Relaxed structures: P41212 SiO2(100) on Pbam Ca2SnO4(101)

2 cells of SiO2(100) on 1 of Ca2SnO4(101), with [001] along [10-1]; the film is strained by −2.3% and −3.5% in the plane and +0.4% along its normal. The learned potential PET-MAD placed the film on the substrate, for up to three pairs of terminations. DFT then relaxed up to 6 Å on each side of the interface, with the rest of the substrate held and the rest of the film rigid, and the same atoms of each slab alone.

The interface (26 Ca, 116 O, 32 Si and 13 Sn atoms), relaxed in r2SCAN+rVV10:
187
Lattice="6.612 0 0 0 9.6804 0 0 0 50.4" pbc="T T F"
O 5.605 3.101 6.504
O 1.818 4.417 6.503
Ca 2.651 6.386 6.726
Ca 3.397 2.906 6.957
Sn 6.514 4.737 7.058
O 0.427 6.706 7.165
O 4.245 0.355 7.667
O 4.538 5.499 7.657
O 1.658 1.763 7.946
Ca 5.302 7.932 8.066
Ca 6 1.692 8.305
Sn 2.438 0.045 8.518
O 2.933 7.764 8.571
O 0.106 4.415 9.095
O 0.433 9.137 9.094
O 4.084 3.009 9.262
Ca 1.092 6.633 9.528
Sn 4.742 4.872 9.695
Ca 1.826 3.113 9.889
O 5.438 6.75 10.1
O 2.655 0.42 10.519
O 2.827 5.352 10.492
O 0.004 1.847 10.698
Ca 3.619 7.895 10.951
Sn 0.641 9.668 11.149
Ca 4.364 1.798 11.288
O 1.336 7.797 11.531
O 5.097 4.365 11.766
O 5.326 9.205 11.896
O 2.471 2.97 12.152
Ca 6.111 6.599 12.342
Sn 3.155 4.84 12.541
Ca 0.199 3.082 12.74
O 3.838 6.711 12.929
O 0.983 0.475 13.186
O 1.212 5.316 13.316
O 4.97 1.871 13.573
Ca 1.997 7.922 13.762
Sn 5.653 0 13.961
Ca 2.697 1.759 14.16
O 6.336 7.81 14.35
O 3.482 4.365 14.607
O 3.711 9.205 14.737
O 0.856 2.97 14.993
Ca 4.495 6.599 15.183
Sn 1.54 4.84 15.382
Ca 5.196 3.082 15.581
O 2.223 6.711 15.77
O 5.98 0.475 16.027
O 6.209 5.316 16.157
O 3.355 1.871 16.414
Ca 0.382 7.922 16.603
Sn 4.038 0 16.802
Ca 1.082 1.759 17.001
O 4.721 7.81 17.191
O 1.867 4.365 17.447
O 2.096 9.205 17.578
O 5.853 2.97 17.834
Ca 2.88 6.599 18.024
Sn 6.536 4.84 18.223
Ca 3.58 3.082 18.422
O 0.608 6.711 18.611
O 4.365 0.475 18.868
O 4.596 5.295 18.966
O 1.739 1.868 19.251
Ca 5.373 7.959 19.455
Sn 2.393 9.668 19.637
Ca 6.068 1.746 19.862
O 3.095 7.812 20.03
O 0.294 4.36 20.253
O 0.469 9.217 20.375
O 4.249 2.998 20.76
Ca 1.253 6.611 20.862
Sn 5.006 4.88 20.983
Ca 1.914 3.037 21.259
O 5.627 6.743 21.411
O 2.643 0.444 21.721
O 3.106 5.415 21.831
O 0.074 1.818 22.177
Ca 3.693 7.879 22.308
Sn 0.706 9.594 22.507
Ca 4.404 1.448 22.668
O 1.455 7.762 22.884
O 5.513 4.61 23.044
O 5.438 9.083 23.057
O 2.313 3.258 23.433
Sn 3.619 4.657 23.663
Ca 6.343 6.729 23.836
Ca 0.294 2.934 24.269
O 3.94 6.617 24.392
O 4.612 2.663 24.514
O 1.043 0.586 24.704
O 0.772 5.026 25.296
O 3.206 8.946 25.568
Si 3.607 7.401 25.791
Si 2.016 0.339 25.945
Si 3.921 2.762 25.933
O 3.285 4.31 25.944
O 2.742 1.759 26.327
Si 1.889 5.145 26.408
O 2.39 6.68 26.566
O 4.971 7.26 26.681
O 5.2 2.618 26.91
O 1.387 9.592 27.401
O 1.563 4.599 27.89
Si 5.332 6.907 28.227
O 5.652 0.48 28.438
Si 5.372 2.06 28.405
O 5.665 5.325 28.397
O 0.043 7.73 28.644
Si 0.411 9.305 28.653
Si 0.324 4.449 28.904
O 6.608 2.874 29.031
O 4.014 2.453 29.168
O 4.085 7.337 29.158
O 0.91 9.663 30.157
O 0.721 4.907 30.388
Si 3.683 2.801 30.692
Si 3.683 7.642 30.692
O 3.32 4.356 30.905
O 3.32 9.196 30.905
O 2.377 1.935 31.075
O 2.377 6.776 31.075
Si 2.011 0.381 31.282
Si 2.011 5.221 31.282
O 4.93 2.408 31.634
O 4.93 7.248 31.634
O 1.617 0.136 32.824
O 1.617 4.976 32.824
Si 5.314 2.162 33.179
Si 5.314 7.002 33.179
O 5.675 0.607 33.391
O 5.675 5.447 33.391
O 0.006 3.029 33.562
O 0.006 7.869 33.562
Si 0.372 4.583 33.768
Si 0.372 9.423 33.768
O 4.066 2.556 34.12
O 4.066 7.396 34.12
O 0.766 4.829 35.31
O 0.766 9.67 35.31
Si 3.683 2.801 35.665
Si 3.683 7.642 35.665
O 3.32 4.356 35.877
O 3.32 9.196 35.877
O 2.377 1.935 36.047
O 2.377 6.776 36.047
Si 2.011 0.381 36.255
Si 2.011 5.221 36.255
O 4.93 2.408 36.607
O 4.93 7.248 36.607
O 1.617 0.136 37.796
O 1.617 4.976 37.796
Si 5.314 2.162 38.151
Si 5.314 7.002 38.151
O 5.675 0.607 38.363
O 5.675 5.447 38.363
O 0.006 3.029 38.534
O 0.006 7.869 38.534
Si 0.372 4.583 38.741
Si 0.372 9.423 38.741
O 4.066 2.556 39.092
O 4.066 7.396 39.092
O 0.777 4.828 40.286
O 0.777 9.668 40.286
Si 3.728 2.804 40.653
Si 3.728 7.644 40.653
O 3.354 4.367 40.864
O 3.354 9.208 40.864
O 2.393 1.952 41.014
O 2.393 6.792 41.014
Si 2.05 0.4 41.197
Si 2.05 5.24 41.197
O 5.013 2.402 41.54
O 5.013 7.242 41.54
O 1.508 0.082 42.716
O 1.508 4.922 42.716
Si 4.975 2.17 43.199
Si 0.095 4.442 43.201
Si 4.975 7.01 43.199
Si 0.095 9.283 43.201
O 5.527 0.597 43.381
O 5.527 5.438 43.381
O 6.443 2.959 43.606
O 6.443 7.799 43.606
O 3.671 2.543 43.891
O 3.671 7.383 43.891

The strained slab of P41212 SiO2(100) alone (64 O and 32 Si atoms), relaxed in r2SCAN+rVV10:
96
Lattice="6.612 0 0 0 9.6804 0 0 0 32" pbc="T T F"
O 0.367 4.753 6.918
O 0.369 9.594 6.918
O 3.141 4.367 7.165
O 3.144 9.209 7.168
O 2.243 1.883 7.301
O 2.246 6.723 7.304
Si 3.422 2.871 7.483
Si 3.425 7.712 7.485
Si 1.686 0.327 7.56
Si 1.685 5.167 7.559
O 4.823 2.399 7.999
O 4.825 7.24 8
O 1.728 0.173 9.223
O 1.729 5.01 9.222
Si 5.369 2.133 9.523
Si 5.37 6.973 9.524
O 5.705 0.585 9.736
O 5.706 5.425 9.737
O 0.065 3.01 9.838
O 0.066 7.849 9.839
Si 0.432 4.572 10.076
Si 0.431 9.413 10.077
O 4.099 2.564 10.431
O 4.1 7.405 10.431
O 0.768 4.79 11.645
O 0.767 9.632 11.646
Si 3.693 2.797 11.977
Si 3.693 7.637 11.977
O 3.33 4.351 12.19
O 3.33 9.192 12.19
O 2.388 1.931 12.359
O 2.388 6.771 12.359
Si 2.022 0.377 12.567
Si 2.022 5.217 12.567
O 4.94 2.404 12.919
O 4.94 7.244 12.919
O 1.628 0.131 14.108
O 1.628 4.972 14.108
Si 5.324 2.158 14.463
Si 5.324 6.998 14.463
O 5.686 0.603 14.676
O 5.686 5.443 14.676
O 0.017 3.024 14.846
O 0.017 7.864 14.846
Si 0.382 4.578 15.053
Si 0.382 9.418 15.053
O 4.076 2.551 15.404
O 4.076 7.391 15.404
O 0.776 4.825 16.595
O 0.776 9.665 16.595
Si 3.693 2.797 16.949
Si 3.693 7.637 16.949
O 3.33 4.351 17.162
O 3.33 9.192 17.162
O 2.388 1.931 17.332
O 2.388 6.771 17.332
Si 2.022 0.377 17.539
Si 2.022 5.217 17.539
O 4.94 2.404 17.891
O 4.94 7.244 17.891
O 1.628 0.131 19.081
O 1.628 4.972 19.081
Si 5.324 2.158 19.436
Si 5.324 6.998 19.436
O 5.686 0.603 19.648
O 5.686 5.443 19.648
O 0.017 3.024 19.819
O 0.017 7.864 19.819
Si 0.382 4.578 20.025
Si 0.382 9.418 20.025
O 4.076 2.551 20.377
O 4.076 7.391 20.377
O 0.788 4.823 21.571
O 0.788 9.663 21.571
Si 3.738 2.799 21.937
Si 3.738 7.639 21.937
O 3.365 4.363 22.148
O 3.365 9.203 22.148
O 2.403 1.948 22.299
O 2.403 6.788 22.299
Si 2.061 0.396 22.482
Si 2.061 5.236 22.482
O 5.023 2.398 22.825
O 5.023 7.238 22.825
O 1.518 0.078 24.001
O 1.518 4.918 24.001
Si 4.986 2.165 24.483
Si 0.105 4.438 24.485
Si 4.986 7.006 24.483
Si 0.105 9.278 24.485
O 5.537 0.593 24.665
O 5.537 5.433 24.665
O 6.453 2.954 24.89
O 6.453 7.795 24.89
O 3.682 2.539 25.175
O 3.682 7.379 25.175

The interface (26 Ca, 116 O, 32 Si and 13 Sn atoms), relaxed in r2SCAN+rVV10:
187
Lattice="6.612 0 0 0 9.6804 0 0 0 53.76" pbc="T T F"
O 5.605 3.101 7.403
O 1.818 4.417 7.401
Ca 2.651 6.386 7.625
Ca 3.397 2.906 7.855
Sn 6.514 4.737 7.956
O 0.427 6.706 8.063
O 4.245 0.355 8.566
O 4.538 5.499 8.555
O 1.658 1.763 8.845
Ca 5.302 7.932 8.965
Ca 6 1.692 9.203
Sn 2.438 0.045 9.416
O 2.933 7.764 9.47
O 0.106 4.415 9.993
O 0.433 9.137 9.992
O 4.084 3.009 10.16
Ca 1.092 6.633 10.427
Sn 4.742 4.872 10.594
Ca 1.826 3.113 10.788
O 5.438 6.75 10.999
O 2.655 0.42 11.418
O 2.827 5.352 11.39
O 0.004 1.847 11.596
Ca 3.619 7.895 11.849
Sn 0.641 9.668 12.048
Ca 4.364 1.798 12.187
O 1.336 7.797 12.43
O 5.097 4.365 12.664
O 5.326 9.205 12.794
O 2.471 2.97 13.051
Ca 6.111 6.599 13.241
Sn 3.155 4.84 13.439
Ca 0.199 3.082 13.639
O 3.838 6.711 13.828
O 0.983 0.475 14.085
O 1.212 5.316 14.215
O 4.97 1.871 14.472
Ca 1.997 7.922 14.661
Sn 5.653 0 14.86
Ca 2.697 1.759 15.059
O 6.336 7.81 15.248
O 3.482 4.365 15.505
O 3.711 9.205 15.635
O 0.856 2.97 15.892
Ca 4.495 6.599 16.081
Sn 1.54 4.84 16.28
Ca 5.196 3.082 16.479
O 2.223 6.711 16.669
O 5.98 0.475 16.925
O 6.209 5.316 17.056
O 3.355 1.871 17.312
Ca 0.382 7.922 17.502
Sn 4.038 0 17.701
Ca 1.082 1.759 17.9
O 4.721 7.81 18.089
O 1.867 4.365 18.346
O 2.096 9.205 18.476
O 5.853 2.97 18.733
Ca 2.88 6.599 18.922
Sn 6.536 4.84 19.121
Ca 3.58 3.082 19.32
O 0.608 6.711 19.51
O 4.365 0.475 19.766
O 4.591 5.276 19.863
O 1.754 1.868 20.155
Ca 5.371 7.942 20.328
Sn 2.432 9.667 20.519
Ca 6.084 1.79 20.751
O 3.084 7.806 20.947
O 0.311 4.335 21.156
O 0.462 9.247 21.21
O 4.269 3.001 21.646
Ca 1.246 6.562 21.839
Sn 5.021 4.885 21.903
Ca 1.974 3.034 22.18
O 5.616 6.756 22.219
O 2.681 0.469 22.597
O 3.14 5.43 22.834
O 0.158 1.822 23.126
Sn 0.727 9.566 23.231
Ca 3.806 7.824 23.256
Ca 4.445 1.504 23.607
O 1.517 7.806 23.767
O 5.536 4.506 23.921
O 5.522 9.122 23.997
O 2.474 3.198 24.377
Sn 3.71 4.678 24.656
Ca 0.351 3.143 25.134
Ca 0.074 7.422 25.431
O 4.792 2.523 25.529
O 4.098 6.602 25.457
O 0.961 5.075 26.317
O 0.984 9.37 26.251
Si 3.974 2.567 26.88
O 3.407 4.16 26.908
Si 3.838 7.274 26.932
O 3.536 8.852 26.863
O 2.678 1.624 27.076
Si 2.178 0.054 27.214
Si 2.07 5.035 27.448
O 2.628 6.542 27.699
O 5.231 7.047 27.764
O 5.138 2.338 27.97
O 1.857 9.53 28.819
O 1.748 4.423 28.904
Si 5.578 6.74 29.336
Si 5.517 1.839 29.439
O 5.914 0.281 29.482
O 5.892 5.16 29.507
O 0.302 7.566 29.7
Si 0.665 9.143 29.834
O 0.166 2.685 29.973
Si 0.543 4.248 29.959
O 4.217 2.196 30.304
O 4.332 7.149 30.278
O 1.035 9.428 31.384
O 0.976 4.634 31.457
Si 3.894 2.562 31.82
Si 3.894 7.402 31.82
O 3.53 4.117 32.033
O 3.53 8.957 32.033
O 2.588 1.696 32.203
O 2.588 6.537 32.203
Si 2.222 0.142 32.41
Si 2.222 4.982 32.41
O 5.141 2.169 32.762
O 5.141 7.009 32.762
O 1.828 4.737 33.952
O 1.828 9.577 33.952
Si 5.524 1.923 34.307
Si 5.524 6.763 34.307
O 5.886 0.368 34.519
O 5.886 5.208 34.519
O 0.217 2.79 34.69
O 0.217 7.63 34.69
Si 0.583 4.344 34.896
Si 0.583 9.184 34.896
O 4.277 2.317 35.248
O 4.277 7.157 35.248
O 0.977 4.59 36.438
O 0.977 9.431 36.438
Si 3.894 2.562 36.792
Si 3.894 7.402 36.792
O 3.53 4.117 37.005
O 3.53 8.957 37.005
O 2.588 1.696 37.175
O 2.588 6.537 37.175
Si 2.222 0.142 37.383
Si 2.222 4.982 37.383
O 5.141 2.169 37.735
O 5.141 7.009 37.735
O 1.828 4.737 38.924
O 1.828 9.577 38.924
Si 5.524 1.923 39.279
Si 5.524 6.763 39.279
O 5.886 0.368 39.491
O 5.886 5.208 39.491
O 0.217 2.79 39.662
O 0.217 7.63 39.662
Si 0.583 4.344 39.869
Si 0.583 9.184 39.869
O 4.277 2.317 40.22
O 4.277 7.157 40.22
O 0.946 4.61 41.425
O 0.946 9.45 41.425
Si 3.813 2.621 41.718
Si 3.813 7.461 41.718
O 3.519 4.186 41.895
O 3.519 9.026 41.895
O 2.515 1.757 42.101
O 2.515 6.597 42.101
Si 2.207 0.181 42.356
Si 2.207 5.022 42.356
O 5.029 2.228 42.737
O 5.029 7.068 42.737
Si 5.979 1.79 43.899
O 1.896 4.782 43.897
Si 5.979 6.63 43.899
O 1.896 9.623 43.897
O 5.978 0.293 44.326
O 5.978 5.133 44.326
O 0.371 2.791 44.503
O 0.371 7.631 44.503
Si 0.758 4.354 45.026
Si 0.758 9.194 45.026
O 0.983 4.552 46.507
O 0.983 9.393 46.507

The strained slab of P41212 SiO2(100) alone (64 O and 32 Si atoms), relaxed in r2SCAN+rVV10:
96
Lattice="6.612 0 0 0 9.6804 0 0 0 34.56" pbc="T T F"
O 4.689 2.173 6.669
O 2.876 8.708 8.031
Si 4.316 2.399 8.115
O 3.844 4.046 8.48
O 2.998 1.642 8.828
Si 2.551 0.179 9.206
O 2.658 6.391 9.245
Si 3.586 7.755 9.155
O 5.446 2.175 9.309
Si 2.855 4.836 9.348
O 5.097 7.168 9.259
O 1.118 0.256 9.948
O 3.382 8.907 10.31
O 1.956 4.197 10.448
O 6.147 5.224 10.742
Si 5.691 6.78 10.734
Si 5.509 1.898 10.865
O 0.337 7.696 11.121
O 5.665 0.36 11.344
Si 0.485 9.303 11.299
Si 0.629 4.232 11.404
O 0.156 2.719 11.492
O 4.213 2.469 11.645
O 4.453 6.984 11.757
O 1.155 9.525 12.748
O 1.034 4.735 12.87
Si 3.97 2.648 13.222
Si 3.97 7.488 13.222
O 3.607 4.203 13.435
O 3.607 9.043 13.435
O 2.665 1.782 13.605
O 2.665 6.622 13.605
Si 2.299 0.228 13.812
Si 2.299 5.068 13.812
O 5.218 2.255 14.164
O 5.218 7.095 14.164
O 1.905 4.823 15.354
O 1.905 9.663 15.354
Si 5.601 2.009 15.709
Si 5.601 6.849 15.709
O 5.963 0.454 15.921
O 5.963 5.294 15.921
O 0.294 2.875 16.092
O 0.294 7.716 16.092
Si 0.66 4.429 16.298
Si 0.66 9.27 16.298
O 4.353 2.402 16.65
O 4.353 7.243 16.65
O 1.053 4.676 17.84
O 1.053 9.516 17.84
Si 3.97 2.648 18.195
Si 3.97 7.488 18.195
O 3.607 4.203 18.407
O 3.607 9.043 18.407
O 2.665 1.782 18.577
O 2.665 6.622 18.577
Si 2.299 0.228 18.785
Si 2.299 5.068 18.785
O 5.218 2.255 19.137
O 5.218 7.095 19.137
O 1.905 4.823 20.326
O 1.905 9.663 20.326
Si 5.601 2.009 20.681
Si 5.601 6.849 20.681
O 5.963 0.454 20.893
O 5.963 5.294 20.893
O 0.294 2.875 21.064
O 0.294 7.716 21.064
Si 0.66 4.429 21.271
Si 0.66 9.27 21.271
O 4.353 2.402 21.622
O 4.353 7.243 21.622
O 1.023 4.696 22.827
O 1.023 9.536 22.827
Si 3.89 2.707 23.12
Si 3.89 7.547 23.12
O 3.596 4.272 23.297
O 3.596 9.112 23.297
O 2.591 1.843 23.503
O 2.591 6.683 23.503
Si 2.284 0.267 23.759
Si 2.284 5.107 23.759
O 5.106 2.313 24.139
O 5.106 7.154 24.139
O 1.973 0.028 25.299
Si 6.056 1.875 25.301
O 1.973 4.868 25.299
Si 6.056 6.716 25.301
O 6.055 0.379 25.728
O 6.055 5.219 25.728
O 0.448 2.877 25.905
O 0.448 7.717 25.905
Si 0.835 4.44 26.428
Si 0.835 9.28 26.428
O 1.059 4.638 27.909
O 1.059 9.478 27.909
